Relaxed structures from a DFT study of randomly placed N vacancies in Mo2N (I41/amd); 12.0 per 100 lattice sites, or 36% of the N sites

They can include metastable forms, forms that only their symmetry keeps from distorting, and reference structures, such as a clean host or a free molecule. Many lattices were held, and may come from another functional. Learned potentials proposed many of the starting structures, and made any amorphous part.

A periodic cell (128 Mo and 41 N atoms), relaxed in PBEsol with the lattice free:
169
Lattice="-6.2644 -10.4565 -3.8983 10.452 -6.2763 -3.9106 2.0738 -6.2398 11.6244" pbc="T T T"
Mo 4.196 -16.771 -5.831
Mo 2.126 -14.672 -5.837
Mo 4.218 -12.501 -5.761
Mo 2.131 -12.543 -4.16
Mo 0.006 -14.638 -4.09
Mo -2.099 -12.546 -4.097
Mo 6.269 -12.521 -4.089
Mo 0.004 -10.442 -4.059
Mo 6.26 -8.316 -4.055
Mo 4.212 -14.634 -3.978
Mo 4.188 -10.404 -3.968
N 6.29 -14.603 -3.878
N -2.116 -10.461 -3.893
N 2.078 -10.463 -3.92
Mo -4.24 -10.414 -3.766
N 6.249 -10.429 -3.819
Mo 8.333 -10.443 -3.753
Mo 0.018 -12.63 -2.267
Mo 4.178 -16.702 -2.17
Mo 2.131 -14.602 -2.203
Mo -4.164 -12.554 -2.145
Mo -4.21 -8.351 -2.058
Mo 4.174 -8.379 -2.09
N 2.077 -16.694 -2.047
N 6.299 -16.693 -2.015
N -2.051 -12.538 -2.008
N 2.092 -12.519 -2.047
N 6.258 -12.534 -1.953
N 2.073 -8.324 -1.977
Mo 4.173 -12.565 -1.896
N 6.263 -8.368 -1.94
N -2.095 -8.337 -1.947
Mo 4.106 -4.241 -1.866
Mo 6.247 -14.612 -1.753
Mo 8.344 -12.519 -1.809
Mo -2.047 -10.424 -1.8
Mo 2.087 -10.442 -1.805
Mo 8.346 -8.409 -1.825
Mo 0.011 -8.319 -1.812
Mo -2.102 -6.242 -1.823
Mo 2.094 -6.22 -1.784
Mo 6.308 -10.466 -1.684
Mo 6.197 -6.262 -1.746
Mo 4.111 -18.893 -0.175
Mo -0.008 -14.721 -0.229
Mo -4.177 -10.442 -0.198
Mo 8.412 -6.286 -0.217
N 4.077 -16.757 -0.066
Mo 4.116 -14.663 -0.082
N 0.041 -12.585 -0.145
Mo 0.016 -10.499 -0.079
Mo 4.142 -10.514 -0.149
Mo -0.059 -6.298 -0.088
Mo -0.061 -2.019 -0.11
Mo 1.979 -16.728 0.043
Mo 2.135 -12.587 0.048
N -4.189 -12.543 -0.048
N 4.156 -8.388 -0.003
Mo 4.148 -6.318 0.028
Mo 2.03 -4.17 0.03
Mo 6.22 -16.715 0.071
Mo 6.23 -12.577 0.141
Mo -2.073 -12.541 0.079
Mo 2.05 -8.397 0.119
Mo 10.424 -8.404 0.142
Mo -2.039 -8.346 0.129
N -0.016 -4.148 0.076
Mo 8.359 -10.507 0.15
Mo 6.281 -8.39 0.157
Mo 6.231 -18.811 1.707
Mo 0 -16.746 1.849
Mo -2.062 -14.68 1.753
Mo 2.126 -14.662 1.763
Mo 6.234 -14.682 1.772
Mo -2.032 -10.464 1.763
Mo 2.039 -10.462 1.785
Mo 8.348 -8.312 1.828
Mo 2.099 -6.247 1.787
Mo 6.292 -6.176 1.77
Mo 4.195 -4.154 1.818
N 4.157 -18.835 1.914
N 0.043 -14.631 1.854
Mo 8.341 -12.602 1.944
Mo -0.001 -12.517 1.95
Mo 4.162 -12.543 1.908
N 4.161 -10.459 1.911
Mo 6.242 -10.454 1.907
Mo 10.475 -10.466 1.89
Mo -0.025 -8.357 1.945
Mo 2.083 -18.879 1.961
Mo 4.134 -16.699 2.014
N 0.005 -6.302 1.995
N -0.005 -2.096 1.978
Mo -4.182 -12.534 2.06
Mo 4.205 -8.322 2.082
Mo -0.103 -4.196 2.159
Mo -2.081 -12.538 3.711
Mo 2.087 -12.537 3.68
Mo 6.303 -12.522 3.727
Mo 8.359 -10.392 3.675
Mo 2.105 -8.359 3.678
Mo 6.345 -8.353 3.729
Mo 2.157 -4.186 3.661
Mo 6.22 -20.874 3.838
N 6.202 -18.803 3.799
N 2.084 -14.659 3.83
N -2.135 -14.629 3.831
Mo 4.176 -14.603 3.786
N 6.274 -14.58 3.82
Mo 8.364 -14.582 3.793
Mo 10.436 -12.51 3.771
Mo 0 -10.462 3.779
N -2.103 -10.417 3.837
Mo 4.205 -6.249 3.796
Mo 2.052 -16.727 3.874
Mo 6.279 -16.688 3.854
N 2.14 -10.454 3.862
Mo -2.08 -8.368 3.854
N 2.099 -6.27 3.867
Mo 4.098 -18.833 4.039
Mo -4.249 -14.639 3.956
Mo -0.007 -14.608 3.96
Mo 4.261 -10.448 3.98
Mo -0.042 -6.27 4.059
Mo 4.2 -16.633 5.627
Mo 0.012 -12.523 5.644
Mo 4.21 -8.345 5.587
Mo 0.004 -16.647 5.662
Mo 8.316 -16.648 5.703
Mo 4.273 -12.495 5.651
Mo 8.382 -12.394 5.674
Mo -0.05 -8.405 5.667
N -2.137 -16.715 5.789
N -2.101 -12.465 5.793
N 2.161 -12.532 5.771
Mo 6.329 -10.482 5.787
Mo 10.381 -10.473 5.827
N 6.274 -8.412 5.813
N 2.079 -8.35 5.788
N 2.086 -4.174 5.76
Mo 2.081 -18.754 5.857
Mo -2.106 -14.592 5.925
Mo 2.088 -14.636 5.887
Mo 6.286 -14.565 5.869
Mo 10.415 -14.472 5.907
Mo -2.107 -10.358 5.912
Mo 2.098 -10.427 5.962
Mo 2.098 -6.265 5.961
Mo 4.229 -14.604 7.542
Mo -0.001 -14.598 7.571
Mo 0.014 -10.408 7.635
Mo 4.177 -6.267 7.608
N -0.019 -12.508 7.721
N 4.187 -12.521 7.748
N 4.246 -8.353 7.703
N 0.008 -8.281 7.737
Mo 6.269 -12.467 7.767
N 8.381 -12.465 7.758
Mo 4.193 -10.419 7.789
Mo -2.129 -12.501 7.887
Mo 2.101 -12.457 7.866
Mo 10.432 -12.458 7.86
Mo 8.319 -10.398 7.879
Mo 6.35 -8.375 7.928
Mo 2.103 -8.326 7.885
Mo 2.102 -10.416 9.611
N -0.017 -10.31 9.713
Mo 2.054 -6.198 9.696
Mo 4.117 -8.353 9.801

A periodic cell (128 Mo and 41 N atoms), relaxed in PBEsol with the lattice free:
169
Lattice="-8.3706 4.2028 -7.7451 8.3593 4.2064 -7.7305 -0.0091 -12.5542 -7.7048" pbc="T T T"
Mo -0.022 -4.149 -21.356
N -0.017 -2.06 -21.28
Mo -2.13 -4.143 -19.486
Mo 2.038 -4.1 -19.456
N 2.095 -6.227 -19.296
Mo 4.15 -6.188 -19.259
Mo -0.036 -6.249 -19.213
Mo 0.013 -2.046 -19.204
Mo -0.006 2.108 -19.189
Mo -4.191 -4.162 -17.575
Mo -0.016 4.213 -17.565
Mo -0.037 -4.136 -17.548
Mo -0.013 0.024 -17.524
N -2.116 -4.204 -17.397
N 2.068 -4.159 -17.385
Mo 4.112 -4.176 -17.4
Mo 2.059 -2.047 -17.436
N -2.122 0.047 -17.361
N 2.08 0.058 -17.365
Mo -2.116 -6.333 -17.277
Mo 2.04 -6.256 -17.228
Mo -2.141 -2.063 -17.233
Mo 0.009 2.15 -15.66
Mo -0.018 6.362 -15.663
Mo -4.182 -6.287 -15.565
Mo 4.186 -6.214 -15.612
Mo 0.009 -2.058 -15.572
Mo 4.068 -2.048 -15.55
N -4.227 -4.164 -15.477
N 0.013 -4.166 -15.464
N 0.003 4.255 -15.474
Mo -6.305 -8.354 -15.362
Mo -0.037 -6.265 -15.396
Mo -4.204 -2.105 -15.351
N 0.062 0.062 -15.436
Mo 2.08 -8.35 -15.276
Mo 6.312 -8.341 -15.339
Mo -6.332 -4.165 -15.294
Mo -2.101 -4.18 -15.3
Mo 2.126 -4.172 -15.31
Mo -2.082 0.011 -15.279
Mo 2.195 0.048 -15.273
Mo 2.119 4.228 -15.283
Mo 6.245 -2.17 -13.781
Mo 6.264 -6.196 -13.704
Mo -2.148 6.317 -13.729
Mo 2.104 6.329 -13.671
Mo -2.012 -6.299 -13.565
Mo 4.176 -4.177 -13.604
Mo -2.099 -2.123 -13.639
Mo 2.091 -2.112 -13.574
Mo -4.181 0.017 -13.565
N 0.027 2.1 -13.564
Mo -2.041 2.151 -13.55
N -0.021 6.294 -13.581
Mo -6.279 -6.287 -13.49
N -4.146 -6.307 -13.486
Mo 2.084 -6.257 -13.545
N 4.144 -6.276 -13.541
Mo -6.354 -2.101 -13.506
N -0.017 -2.116 -13.493
N 4.186 -2.086 -13.47
Mo 4.206 -0.025 -13.452
Mo 2.1 2.113 -13.47
Mo -4.111 -8.416 -13.36
Mo 4.156 -8.365 -13.438
Mo -4.191 -4.201 -13.388
Mo -0.003 -4.236 -13.38
Mo 0.013 4.2 -13.389
Mo -0.039 -8.254 -13.349
Mo 0.032 0.014 -13.335
Mo -6.259 -0.002 -11.794
Mo -2.131 0.04 -11.755
Mo -4.215 2.09 -11.776
Mo 2.084 -8.293 -11.715
Mo -6.293 -4.177 -11.707
Mo -2.113 -4.164 -11.724
Mo 6.228 -4.166 -11.7
Mo -4.196 -2.063 -11.681
Mo 2.122 0.029 -11.711
Mo -2.15 4.217 -11.692
Mo 2.091 4.207 -11.748
N 2.042 -10.413 -11.563
N 6.247 -6.257 -11.61
Mo 2.097 -4.288 -11.648
N -2.128 -2.056 -11.564
N 6.274 -2.06 -11.637
Mo 6.23 -0.016 -11.606
Mo 4.186 2.067 -11.604
N -2.118 6.277 -11.65
N -2.099 -6.251 -11.499
Mo -0.003 -6.218 -11.454
Mo 4.098 -6.195 -11.46
N 2.102 -2.13 -11.451
Mo -0.035 2.127 -11.489
Mo -0.064 -10.413 -11.416
Mo -2.085 -8.315 -11.393
Mo -4.246 -6.268 -11.419
Mo 0.021 -2.094 -11.41
Mo 4.176 -2.094 -11.357
Mo -4.204 0.046 -9.904
Mo 4.166 4.2 -9.939
Mo -6.27 -2.062 -9.799
Mo -0.027 0.07 -9.84
Mo 2.094 2.12 -9.754
Mo -4.092 4.155 -9.85
Mo -0.054 4.218 -9.839
Mo -2.104 -10.496 -9.654
N -6.284 0.025 -9.674
Mo -2.174 2.11 -9.708
Mo 6.221 2.123 -9.683
N -6.226 4.199 -9.746
N 2.058 4.198 -9.66
N 6.254 4.186 -9.696
N 2.09 -8.373 -9.629
Mo 0.035 -8.349 -9.639
Mo 2.147 -6.274 -9.613
N -2.116 -4.174 -9.625
N 2.095 -4.178 -9.572
Mo -4.213 -4.116 -9.634
N -2.139 0.037 -9.645
N 2.096 0.009 -9.64
Mo 4.164 0.035 -9.625
Mo 2.113 -10.472 -9.476
Mo -0.005 -4.162 -9.512
Mo -2.138 -2.08 -9.479
Mo 6.219 -2.062 -9.51
Mo -6.245 2.119 -9.531
Mo -2.15 -6.25 -9.401
Mo 4.177 -4.164 -9.422
Mo 2.166 -2.086 -9.348
Mo 0.014 -10.461 -7.86
Mo -2.096 -8.393 -7.881
Mo -0.056 2.121 -7.917
Mo 0.006 -6.29 -7.85
Mo -0.07 -2.094 -7.839
N -4.176 -0.014 -7.767
N 0.005 0.016 -7.751
Mo 6.316 0.042 -7.775
Mo 4.201 2.148 -7.809
N -4.193 4.181 -7.755
Mo -2.08 4.166 -7.82
N 4.211 4.214 -7.828
Mo -4.164 2.109 -7.685
N 0.004 4.194 -7.738
Mo -2.172 -4.111 -7.555
Mo -4.218 -2.089 -7.636
Mo 4.233 -2.053 -7.562
Mo 2.117 0.089 -7.553
Mo 2.071 -4.238 -7.508
Mo -2.12 0.029 -7.518
Mo 2.074 -2.049 -5.974
Mo -0.036 -8.386 -5.852
Mo 4.238 0.045 -5.868
Mo 2.109 2.148 -5.927
N -0.039 -6.28 -5.797
Mo -0.069 -4.176 -5.822
N -0.034 -2.068 -5.772
Mo -2.099 2.188 -5.753
N -0.016 2.19 -5.804
Mo -2.107 -2.075 -5.74
Mo -4.174 0.048 -5.666
Mo -0.033 0.055 -5.663
Mo 2.148 0.024 -4.102
Mo -2.083 0.038 -4.014
Mo 4.17 2.122 -3.958
N 2.063 -2.09 -3.883
Mo -0.06 -2.108 -3.706
Mo 0.017 -0.018 -1.96

A periodic cell (128 Mo and 41 N atoms), relaxed in PBEsol with the lattice free:
169
Lattice="-8.3521 8.3481 0.0219 2.0971 2.0667 -11.6797 -10.4143 -10.4193 -3.8957" pbc="T T T"
Mo -14.547 2.12 -13.772
Mo -4.184 -4.186 -13.657
Mo -6.242 -2.108 -13.731
Mo -10.44 2.027 -13.692
Mo -8.337 -8.332 -13.63
N -8.322 -6.251 -13.602
Mo -10.398 -6.224 -13.615
Mo -14.58 -2.116 -13.573
N -12.494 -2.09 -13.568
N -8.345 -2.071 -13.603
Mo -12.442 -4.157 -13.517
Mo -10.416 -2.126 -13.486
Mo -8.345 0.014 -13.473
Mo -8.379 -4.172 -13.448
Mo -12.51 0.02 -13.448
Mo -10.47 4.092 -11.875
Mo -6.219 -4.196 -11.845
Mo -10.434 0.006 -11.799
Mo -6.232 -0.005 -11.835
Mo -2.061 -0.022 -11.825
Mo -6.244 4.239 -11.817
N -6.285 -6.305 -11.721
Mo -14.629 -0.008 -11.686
Mo -12.54 2.112 -11.697
Mo -8.308 2.095 -11.726
N -6.233 2.128 -11.678
Mo -8.357 6.271 -11.691
Mo -6.247 8.326 -11.734
Mo -10.427 -4.176 -11.576
N -6.28 -2.105 -11.632
Mo -4.163 -2.068 -11.558
N -2.016 2.104 -11.648
Mo -2.05 4.175 -11.638
N -10.412 6.21 -11.631
Mo -8.406 -6.219 -11.518
Mo -8.385 -2.154 -11.498
Mo -12.517 -2.125 -11.49
Mo -4.124 2.109 -11.489
Mo 0.081 2.083 -11.531
Mo -4.116 6.254 -11.528
Mo -8.336 4.148 -9.954
Mo -12.568 0.035 -9.915
Mo -8.366 0.063 -9.934
Mo -10.41 2.103 -9.861
Mo -16.631 -0.026 -9.841
N -10.412 4.196 -9.775
Mo -4.115 4.213 -9.826
Mo -6.286 6.248 -9.754
N -10.369 -8.339 -9.713
Mo -10.404 -6.276 -9.72
Mo -12.527 -4.196 -9.698
Mo -8.306 -4.2 -9.687
N -6.249 -4.217 -9.742
N -14.597 -4.142 -9.711
Mo -10.445 -2.066 -9.74
N -10.475 0 -9.733
N -6.272 -0.028 -9.741
N -2.065 0.037 -9.733
Mo -12.502 4.137 -9.662
N -6.22 4.174 -9.723
Mo -8.339 8.305 -9.661
N -6.256 8.338 -9.698
Mo -14.591 -2.092 -9.649
Mo -2.101 -2.081 -9.554
Mo -4.157 0.004 -9.641
Mo -14.614 2.035 -9.608
Mo -6.232 2.078 -9.602
Mo -2.045 2.124 -9.552
Mo -6.202 -2.107 -9.522
Mo -12.482 -6.209 -7.915
Mo -10.429 -4.167 -7.882
Mo -16.689 -2.091 -7.943
Mo -12.49 -2.064 -7.886
Mo -8.377 -2.127 -7.947
Mo -4.165 -2.109 -7.872
Mo -12.485 2.137 -7.902
Mo -8.358 2.083 -7.922
Mo -4.169 2.072 -7.908
Mo 0.06 2.094 -7.896
Mo -4.192 6.333 -7.906
N -8.327 -8.331 -7.772
Mo -8.346 -6.276 -7.823
Mo -14.585 0.012 -7.839
N -12.508 0.007 -7.808
N -8.336 -0.037 -7.834
N -8.365 4.193 -7.844
Mo -8.314 6.247 -7.781
Mo -6.235 -4.248 -7.662
Mo -6.225 0.022 -7.664
Mo -2.05 -0.012 -7.668
Mo -10.473 4.133 -7.678
N -4.137 4.207 -7.741
Mo -2.072 4.22 -7.73
Mo -6.263 8.311 -7.665
Mo -10.404 -8.358 -7.601
Mo -14.526 -4.171 -7.626
Mo -10.441 0.042 -7.634
Mo -6.267 4.193 -7.633
Mo -10.365 -6.212 -5.975
Mo -10.498 -2.105 -5.997
Mo -6.264 -2.135 -6.044
Mo -10.452 2.059 -5.956
Mo -2.065 2.069 -6.015
Mo -10.395 6.248 -5.971
Mo -12.477 -4.159 -5.863
Mo -8.384 -4.183 -5.864
Mo -14.499 -2.066 -5.949
N -8.383 -2.121 -5.852
Mo -4.165 -0.005 -5.904
Mo 0.007 0.008 -5.852
Mo -12.519 4.142 -5.879
Mo -6.289 6.256 -5.918
N -12.459 -6.213 -5.82
N -4.147 -2.117 -5.812
N -16.61 -2.035 -5.836
Mo -14.595 2.035 -5.821
N -12.553 2.024 -5.825
N -8.366 2.124 -5.839
Mo -6.268 2.079 -5.782
N -4.151 2.083 -5.831
Mo -8.278 -8.279 -5.679
Mo -12.536 -0.098 -5.715
Mo -8.35 0.003 -5.728
Mo -8.356 4.218 -5.742
Mo -4.21 4.166 -5.667
Mo -6.296 -4.247 -4.065
Mo -2.032 -0.003 -4.074
Mo -10.415 -8.36 -4.016
Mo -14.539 -4.241 -3.983
Mo -10.425 -4.18 -4.045
Mo -6.222 0.036 -3.992
Mo -6.244 4.125 -3.989
Mo -8.335 6.265 -3.951
N -10.443 -6.271 -3.878
Mo -8.365 -6.223 -3.869
N -14.619 -2.117 -3.862
Mo -12.513 -2.101 -3.879
N -10.438 -2.099 -3.892
N -6.24 -2.117 -3.94
N -10.44 2.093 -3.865
N -2.098 2.109 -3.905
N -10.413 6.263 -3.876
Mo -8.346 -2.083 -3.762
Mo -14.584 -0.033 -3.842
Mo -10.432 -0.009 -3.785
Mo -8.325 2.104 -3.757
Mo -4.226 2.084 -3.76
N -6.228 6.231 -3.832
Mo -12.58 -6.238 -3.742
Mo -16.718 -2.101 -3.749
Mo -4.151 -2.077 -3.721
Mo -12.554 2.052 -3.72
Mo -10.386 4.185 -3.744
Mo -8.342 0.005 -2.073
Mo -4.152 -0.01 -2.059
N -6.227 -4.206 -1.972
N -2.051 -0.015 -1.965
Mo -12.495 4.192 -2.044
Mo -6.247 -2.079 -1.867
N -6.262 0.028 -1.898
Mo 0.03 0.033 -1.895
Mo -6.223 2.112 -1.949
Mo -8.32 4.198 -1.933
N -6.264 4.202 -1.908
Mo -4.154 4.176 -1.911
Mo -10.429 2.1 -1.803
Mo -2.081 2.089 -1.799
Mo -10.41 6.236 -1.778
Mo -6.254 6.273 -1.728
